Relaxed structures from a DFT study of an O vacancy holding one H in amorphous In-W oxide (In:W = 14:1)

They can include metastable forms and reference structures, such as a clean host or a free molecule. Learned potentials proposed many of the starting structures, and made any amorphous part.

A periodic cell (HIn56O95W4, charge +1), relaxed in r2SCAN:
156
Lattice="12.6069 0 0 0 12.6069 0 0 0 12.6069" pbc="T T T"
In 2.118 11.468 0.059
In 6.591 3.13 0.238
O 4.519 3.832 0.224
O 1.13 9.545 0.231
O 8.223 1.79 0.43
O 12.082 4.705 0.405
In 1.492 5.383 0.449
O 5.378 1.337 0.595
O 9.322 4.521 0.73
In 10.9 0.002 0.818
In 10.588 6.192 0.838
O 1.781 3.193 0.865
O 11.034 2.164 1.032
O 8.88 8.142 1.001
O 8.98 11.761 1.036
In 6.995 12.573 1.005
O 6.66 6.469 1.168
O 2.649 0.491 1.295
O 12.095 7.594 1.284
O 5.846 10.812 1.316
In 4.811 5.597 1.44
O 0.013 11.694 1.4
In 3.637 2.234 1.464
In 2.719 8.484 1.464
O 2.876 6.346 1.687
In 6.648 8.57 1.733
In 0.042 3.137 2.049
O 2.739 10.567 1.972
In 12.412 9.685 2.052
O 6.409 3.972 2.221
In 9.175 2.092 2.316
In 8.116 5.277 2.359
O 4.7 8.524 2.566
O 0.827 5.01 2.705
O 10.119 6.324 2.896
In 1.508 12.264 2.885
O 7.588 0.619 3.004
In 4.505 10.79 3.028
O 10.407 0.518 3.094
O 1.215 8.328 3.082
O 10.499 9.931 3.079
In 8.976 11.432 3.066
O 7.754 9.545 3.231
O 0.875 1.658 3.343
O 3.693 3.122 3.341
In 12.353 6.732 3.315
O 8.812 3.661 3.599
In 9.408 8.158 3.571
O 4.608 5.704 3.666
In 2.556 5.18 3.879
O 7.543 6.672 3.898
O 0.349 10.753 3.967
O 3.215 12.58 4.112
In 5.594 3.874 4.157
In 11.747 1.514 4.567
In 4.368 7.706 4.551
O 11.462 8.153 4.745
O 3.551 9.701 4.726
O 5.734 11.436 4.693
In 2.724 1.932 4.896
In 7.032 0.588 5.015
H 9.46 1.107 4.992
O 11.998 5.272 4.982
In 1.515 9.307 5.022
In 10.217 3.967 5.131
O 2.426 7.001 5.138
In 11.143 10.395 5.092
O 8.799 11.33 5.219
O 5.801 2.258 5.335
In 7.142 9.942 5.294
O 2.397 3.96 5.545
O 6.088 8.147 5.546
O 8.695 8.273 5.603
O 8.994 1.434 5.777
W 7.535 6.573 5.8
O 11.403 12.397 5.779
O 6.201 5.239 5.91
O 8.992 5.547 5.917
In 3.696 11.552 5.929
O 0.848 1.714 6.043
In 11.801 6.801 6.343
O 1.672 11.013 6.419
In 0.585 3.843 6.546
O 3.556 1.049 6.707
O 0.695 8.419 6.898
O 11.123 3.609 7.004
O 6.853 0.296 7.069
In 0.498 12.533 7.088
In 9.684 12.451 7.128
O 4.343 7.099 7.2
O 10.601 10.215 7.164
In 2.292 7.071 7.324
In 5.482 1.853 7.432
O 0.674 5.752 7.518
O 7.246 9.95 7.475
O 4.303 10.394 7.515
O 7.327 7.164 7.567
In 5.073 5.241 7.731
In 8.985 8.797 7.678
O 10.529 7.33 7.793
In 5.537 8.705 8.032
O 4.148 3.438 8.114
O 7.018 3.174 8.204
O 11.406 0.762 8.338
In 2.654 1.965 8.495
In 12 9.09 8.476
O 0.964 3.231 8.606
In 6.683 11.655 8.703
O 1.746 0.056 8.876
In 11.303 2.905 8.914
O 4.903 0.384 9.051
O 8.754 12.191 9.088
O 8.652 5.125 9.171
In 3.47 11.207 9.248
O 2.741 6.346 9.385
In 0.75 5.448 9.637
O 9.837 8.933 9.609
O 5.802 4.991 9.662
In 10.195 6.528 9.693
O 5.601 10.225 9.702
O 12.124 10.725 9.747
W 7.546 3.887 9.772
O 12.465 7.506 9.806
O 2.665 9.146 9.761
O 5.003 7.7 9.905
O 11.347 4.78 10.05
In 12.394 0.167 10.132
O 9.229 2.808 10.259
In 10.076 10.887 10.333
O 3.358 2.269 10.602
O 6.675 2.299 10.72
O 8.247 7.309 10.715
W 3.308 7.77 10.736
O 12.047 2.292 10.818
In 3.961 4.366 10.755
In 8.446 0.912 10.954
In 4.952 0.892 11.104
O 1.837 4.456 11.138
O 10.427 0.098 11.339
O 8.313 10.221 11.333
O 3.802 11.613 11.346
In 6.377 6.647 11.389
O 6.725 12.281 11.433
O 7.282 4.661 11.536
In 1.423 2.381 11.577
O 10.506 7.182 11.65
O 1.061 0.338 11.676
In 12.418 8.356 11.741
O 4.333 6.207 11.801
O 1.79 7.146 11.758
W 8.968 8.626 11.845
In 5.606 10.318 11.767
In 10.636 3.49 11.929
O 10.672 9.615 12.088
O 3.872 8.818 12.188
O 6.736 8.617 12.251

A periodic cell (HIn56O95W4, charge +1), relaxed in HSE06:
156
Lattice="12.6069 0 0 0 12.6069 0 0 0 12.6069" pbc="T T T"
In 2.12 11.494 0.06
O 1.131 9.571 0.221
In 6.572 3.134 0.282
O 4.502 3.854 0.289
O 12.079 4.716 0.402
In 1.477 5.399 0.449
O 8.201 1.806 0.489
O 5.354 1.351 0.605
O 9.315 4.608 0.668
In 10.893 0.019 0.833
O 1.767 3.195 0.835
In 10.599 6.234 0.806
O 8.898 8.128 0.945
O 8.972 11.794 1.036
In 6.972 12.586 1.03
O 11.02 2.179 1.054
O 6.644 6.483 1.186
O 12.123 7.603 1.25
O 2.63 0.491 1.311
O 5.836 10.826 1.325
O 0.004 11.701 1.383
In 3.608 2.232 1.47
In 4.8 5.625 1.463
In 2.703 8.495 1.455
O 2.86 6.365 1.669
In 6.635 8.571 1.724
In 0.049 3.137 2.032
In 12.417 9.694 2.045
O 2.732 10.567 1.968
O 6.433 3.984 2.247
In 8.144 5.265 2.344
In 9.169 2.041 2.367
O 4.69 8.522 2.56
O 0.818 5.014 2.703
O 10.155 6.359 2.865
In 1.491 12.265 2.886
O 7.59 0.581 3.022
O 10.507 9.898 3.05
In 4.487 10.773 3.027
In 8.976 11.387 3.038
O 10.409 0.482 3.098
O 1.199 8.333 3.085
O 7.764 9.496 3.203
O 0.835 1.652 3.329
In 12.34 6.747 3.307
O 3.691 3.08 3.351
O 8.9 3.673 3.556
In 9.417 8.144 3.592
O 4.57 5.682 3.659
In 2.527 5.186 3.889
O 7.584 6.621 3.9
O 0.33 10.757 3.954
In 5.569 3.86 4.147
O 3.193 12.559 4.116
In 4.357 7.705 4.535
In 11.733 1.521 4.581
O 3.532 9.687 4.726
O 5.739 11.384 4.667
O 11.473 8.172 4.765
In 2.708 1.91 4.895
In 7.022 0.54 5.011
O 12 5.322 4.983
In 1.494 9.327 5.014
H 9.464 0.995 5.058
In 10.274 3.987 5.12
O 2.443 6.993 5.146
In 11.11 10.409 5.071
O 8.841 11.226 5.163
O 5.863 2.253 5.305
In 7.146 9.896 5.271
O 2.356 3.938 5.504
O 6.098 8.101 5.489
O 8.694 8.233 5.599
O 8.971 1.294 5.832
W 7.529 6.535 5.793
O 11.429 12.389 5.796
O 6.182 5.227 5.908
O 8.961 5.495 5.923
In 3.693 11.531 5.929
O 0.85 1.708 6.031
In 11.834 6.824 6.358
O 1.67 11.016 6.397
In 0.61 3.835 6.575
O 3.557 1.02 6.684
O 0.703 8.432 6.908
O 6.737 0.232 7.027
O 11.16 3.625 7.017
In 0.539 12.546 7.084
O 4.351 7.109 7.232
O 10.587 10.212 7.156
In 9.774 12.425 7.186
In 2.302 7.099 7.322
In 5.487 1.85 7.38
O 0.708 5.755 7.525
O 7.335 7.149 7.538
O 7.227 9.919 7.458
O 4.287 10.39 7.533
In 5.051 5.238 7.723
In 8.978 8.781 7.657
O 10.539 7.321 7.8
O 4.151 3.414 7.944
In 5.525 8.716 8.063
O 7.036 3.092 8.271
O 11.444 0.781 8.352
In 2.708 1.956 8.494
In 11.972 9.104 8.476
O 1.006 3.194 8.61
In 6.69 11.651 8.676
O 1.776 0.06 8.865
In 11.376 2.93 8.919
O 4.9 0.405 9.066
O 8.746 12.2 9.081
O 8.604 5.102 9.222
In 3.495 11.238 9.26
O 2.729 6.414 9.385
O 5.742 4.916 9.643
O 9.814 8.952 9.583
In 0.757 5.533 9.652
In 10.156 6.503 9.675
O 5.621 10.255 9.71
O 12.086 10.765 9.705
W 7.504 3.864 9.811
O 12.498 7.567 9.805
O 2.703 9.181 9.8
O 5.013 7.708 9.926
O 11.375 4.81 10.018
In 12.4 0.174 10.141
O 9.194 2.828 10.345
In 10.062 10.898 10.333
O 3.386 2.317 10.597
O 8.236 7.316 10.707
W 3.319 7.796 10.746
O 6.669 2.296 10.784
O 12.036 2.312 10.833
In 3.974 4.386 10.843
In 8.445 0.922 11.008
In 4.962 0.901 11.111
O 1.841 4.495 11.128
O 10.424 0.101 11.35
O 8.322 10.222 11.336
In 6.383 6.67 11.431
O 3.815 11.629 11.358
In 1.423 2.423 11.531
O 6.734 12.298 11.472
O 1.108 0.373 11.634
O 7.184 4.665 11.555
O 10.512 7.194 11.602
In 12.425 8.379 11.736
O 4.347 6.228 11.813
O 1.806 7.164 11.755
W 8.978 8.627 11.816
In 5.617 10.337 11.773
In 10.621 3.499 11.952
O 10.675 9.611 12.049
O 3.881 8.823 12.201
O 6.742 8.638 12.257

A periodic cell (HIn56O95W4, charge +1), relaxed in r2SCAN:
156
Lattice="12.6069 0 0 0 12.6069 0 0 0 12.6069" pbc="T T T"
In 6.657 3.179 0.222
O 1.171 9.543 0.151
O 8.258 1.774 0.363
O 4.571 3.879 0.35
O 5.416 1.362 0.537
O 12.082 4.674 0.47
In 1.472 5.397 0.48
In 10.856 0.049 0.771
O 9.326 4.496 0.759
In 7.07 12.581 0.926
O 1.832 3.213 0.966
In 10.642 6.178 0.954
O 8.918 8.232 1.009
O 9.017 11.679 1.043
O 11.028 2.178 1.059
O 2.509 0.629 1.189
O 6.684 6.405 1.21
O 5.899 10.831 1.256
O 12.559 11.656 1.29
In 4.745 5.74 1.394
O 12.182 7.557 1.379
In 2.702 8.596 1.415
In 3.715 2.242 1.506
O 2.846 6.534 1.514
In 6.69 8.524 1.713
O 2.811 10.673 1.859
In 12.313 9.691 1.984
In 0.035 3.203 2.075
In 9.12 2.111 2.336
O 6.679 3.72 2.308
In 8.214 5.142 2.51
O 4.708 8.528 2.494
O 0.962 5.056 2.686
In 1.392 12.319 2.747
O 7.608 0.602 2.936
O 9.944 6.272 2.899
In 4.562 10.819 2.945
O 10.378 0.48 3.047
O 1.224 8.638 3.064
In 9.026 11.363 3.072
O 10.501 9.838 3.196
O 7.74 9.475 3.254
O 0.475 1.596 3.369
O 3.805 2.953 3.524
In 0.142 6.846 3.55
O 4.531 5.61 3.585
In 9.382 8.069 3.653
O 9.118 3.54 3.823
O 0.252 10.908 3.93
O 7.338 6.46 3.986
O 3.123 12.601 3.973
In 5.652 3.856 4.135
In 2.571 4.935 4.114
In 4.246 7.699 4.438
H 1.561 3.431 4.632
O 5.759 11.518 4.611
In 11.457 1.123 4.715
O 2.247 7.003 4.701
O 3.668 9.775 4.671
In 2.455 1.79 4.832
O 11.283 7.836 4.813
In 7.299 0.54 4.977
O 12.396 5.235 5.022
In 1.638 9.713 4.965
In 11.277 10.018 5.203
O 8.644 11.395 5.194
In 7.083 9.909 5.275
O 6.635 2.571 5.417
O 5.96 8.108 5.496
O 8.544 8.159 5.616
O 9.474 1.356 5.78
In 3.902 11.745 5.845
W 7.241 6.544 5.854
O 11.48 12.036 5.936
O 0.586 1.745 6.04
In 8.877 3.332 6.007
O 5.908 5.272 6.039
O 8.76 5.474 6.066
O 2.686 4.822 6.311
In 10.971 6.021 6.25
O 1.881 11.349 6.305
O 3.689 1.269 6.507
In 0.618 3.929 6.545
O 0.669 8.746 6.644
In 1.876 6.97 6.784
O 6.841 0.318 6.981
O 10.845 3.829 6.991
O 3.939 7.339 7.056
O 10.375 10.043 7.124
In 9.725 12.292 7.13
In 0.498 12.538 7.202
In 5.663 1.982 7.382
O 7.168 9.915 7.422
O 4.435 10.586 7.457
O 0.361 5.843 7.622
O 7.127 7.212 7.606
In 4.331 5.331 7.673
In 8.834 8.653 7.731
O 10.456 7.258 7.764
O 7.504 3.086 7.981
In 5.367 8.702 7.952
O 11.387 0.886 8.313
O 4.304 3.32 8.268
In 11.929 8.978 8.299
In 2.756 1.963 8.518
O 1.003 3.227 8.523
In 6.613 11.632 8.588
O 1.835 0.096 8.865
In 11.269 3 8.909
O 4.896 0.444 8.975
O 8.714 12.142 9.02
O 8.707 5.196 9.171
In 3.492 11.23 9.206
O 5.906 4.948 9.327
O 3.019 5.973 9.401
O 12.034 10.861 9.353
W 7.473 4.016 9.608
In 0.847 5.47 9.642
O 9.835 8.873 9.611
O 2.755 9.054 9.62
In 10.298 6.542 9.743
O 5.564 10.217 9.671
O 5.071 7.621 9.818
O 12.456 7.564 9.756
In 12.297 0.24 10.118
O 11.434 4.81 10.096
O 9.337 2.857 10.241
In 10.08 10.861 10.229
O 6.714 2.348 10.518
O 3.371 2.28 10.689
W 3.385 7.729 10.652
In 8.465 0.993 10.798
O 12.095 2.314 10.83
In 3.901 4.374 10.779
O 8.335 7.278 10.795
In 5.01 0.929 11.039
O 1.779 4.398 11.215
O 10.396 0.07 11.281
O 8.351 10.21 11.319
O 3.846 11.63 11.304
In 6.46 6.655 11.426
O 6.769 12.318 11.359
O 7.247 4.653 11.463
O 1.806 7.068 11.517
O 1.049 0.277 11.583
In 1.437 2.318 11.705
O 10.594 7.164 11.737
In 12.471 8.314 11.715
In 5.677 10.34 11.718
O 4.442 6.174 11.764
In 10.624 3.49 11.932
W 9.048 8.641 11.856
O 10.759 9.636 12.024
O 3.896 8.771 12.076
O 6.744 8.612 12.244
In 2.154 11.488 12.582

A periodic cell (HIn56O95W4, charge +1), relaxed in HSE06:
156
Lattice="12.6069 0 0 0 12.6069 0 0 0 12.6069" pbc="T T T"
O 1.035 9.674 0.126
In 2.215 11.611 0.063
O 5.111 1.283 0.444
O 7.995 2.034 0.382
O 4.677 3.93 0.534
In 7.042 3.963 0.601
O 11.864 4.553 0.602
In 1.118 5.569 0.603
In 10.766 0.048 0.77
O 12.404 7.29 0.85
In 6.809 0.208 0.908
O 9.181 4.61 0.942
In 10.555 6.254 0.851
O 8.797 11.942 0.86
O 6.483 6.097 1.009
O 8.924 7.952 0.989
O 10.867 2.136 1.113
O 1.736 3.244 1.097
O 5.857 10.969 1.216
O 2.329 0.69 1.331
In 2.502 8.627 1.329
O 12.532 11.822 1.317
In 4.5 5.832 1.424
In 3.659 2.254 1.514
O 2.659 6.62 1.472
O 2.856 10.593 1.819
In 6.832 8 1.884
In 12.301 9.858 1.953
In 12.505 3.228 2.198
In 8.935 1.972 2.296
O 4.792 8.338 2.466
O 7.286 3.68 2.707
O 0.813 5.121 2.769
In 8.753 11.234 2.775
O 10.172 0.282 2.95
O 10.42 9.871 2.899
In 4.635 10.578 2.853
In 1.194 12.532 2.913
O 7.437 0.56 2.965
O 10.521 6.344 2.955
O 1 8.585 2.975
In 8.979 4.912 3.175
O 7.712 9.392 3.156
O 4.137 2.77 3.483
O 0.157 1.714 3.596
O 4.419 5.541 3.574
O 7.78 6.614 3.65
In 9.503 8.087 3.62
In 12.584 6.851 3.701
O 9.84 3.102 3.88
O 0.149 10.921 3.91
O 2.947 12.579 4.02
In 5.784 3.801 4.128
In 2.457 4.975 4.139
H 1.816 3.289 4.403
In 4.176 7.636 4.411
In 10.971 1.276 4.55
O 3.537 9.661 4.594
O 5.758 11.306 4.563
O 2.167 7.038 4.72
O 11.317 8.18 4.828
In 2.947 1.814 4.945
In 1.463 9.657 4.945
In 7.316 0.423 5.018
In 10.964 10.386 5.019
O 8.756 11.227 4.955
O 12.404 5.226 5.175
O 6.067 7.922 5.21
In 7.134 9.835 5.215
O 6.823 2.517 5.423
O 8.892 5.326 5.595
O 8.609 8.206 5.564
O 6.107 5.242 5.734
W 7.33 6.577 5.684
In 3.882 11.557 5.756
O 9.334 1.255 5.916
O 11.523 12.333 5.885
O 4.268 0.967 6.245
In 8.826 3.246 6.217
O 2.672 4.905 6.332
O 1.84 11.282 6.266
In 10.956 5.855 6.437
O 1.47 1.977 6.493
In 0.737 3.991 6.687
In 1.936 6.994 6.84
O 0.812 8.727 6.757
In 0.642 0.096 7.035
O 7.001 0.153 7.016
O 4.063 7.27 7.026
O 10.814 3.768 7.108
O 10.413 10.21 7.107
In 5.783 1.826 7.427
O 7.41 6.969 7.394
O 7.056 9.738 7.384
In 9.919 12.423 7.358
O 4.374 10.576 7.51
In 4.301 5.259 7.747
O 0.389 5.895 7.697
O 10.438 7.302 7.716
In 8.884 8.739 7.662
O 7.645 2.97 7.942
O 4.269 3.18 7.955
In 5.208 8.76 8.096
In 11.971 9.072 8.228
O 11.536 0.954 8.335
In 2.622 2.11 8.543
In 6.681 11.556 8.636
O 0.932 3.408 8.736
O 1.887 0.159 8.788
O 4.988 0.408 9
O 6.017 4.899 8.985
In 11.299 3.062 9.062
O 8.783 5.105 9.099
O 8.751 12.121 9.099
In 3.513 11.354 9.232
O 3.032 5.84 9.431
W 7.459 3.994 9.529
O 2.875 9.018 9.482
O 11.968 10.821 9.493
O 9.694 8.906 9.605
In 0.823 5.531 9.725
In 10.254 6.563 9.674
O 12.339 7.664 9.725
O 5.637 10.189 9.745
O 5.089 7.515 9.794
In 12.336 0.2 10.14
O 11.427 4.889 10.164
O 6.736 2.342 10.254
O 9.361 2.857 10.351
In 10.017 10.838 10.361
W 3.358 7.755 10.643
O 3.305 2.415 10.679
O 8.154 7.316 10.683
In 8.415 1.035 10.875
O 12.058 2.296 10.936
In 5.017 1.044 10.996
In 3.702 4.415 11.09
O 10.403 0.088 11.281
O 7.141 4.713 11.29
O 1.765 7.161 11.307
O 3.848 11.65 11.297
O 6.757 12.405 11.346
O 1.623 4.512 11.432
In 6.33 6.692 11.395
O 8.22 10.159 11.367
O 1.187 0.336 11.498
O 10.397 7.181 11.627
In 12.349 8.42 11.64
In 1.346 2.376 11.828
O 4.325 6.229 11.791
W 8.881 8.554 11.831
In 5.777 10.372 11.795
In 10.54 3.417 12.039
O 3.836 8.795 12.03
O 10.592 9.603 12.097
O 6.759 8.543 12.424
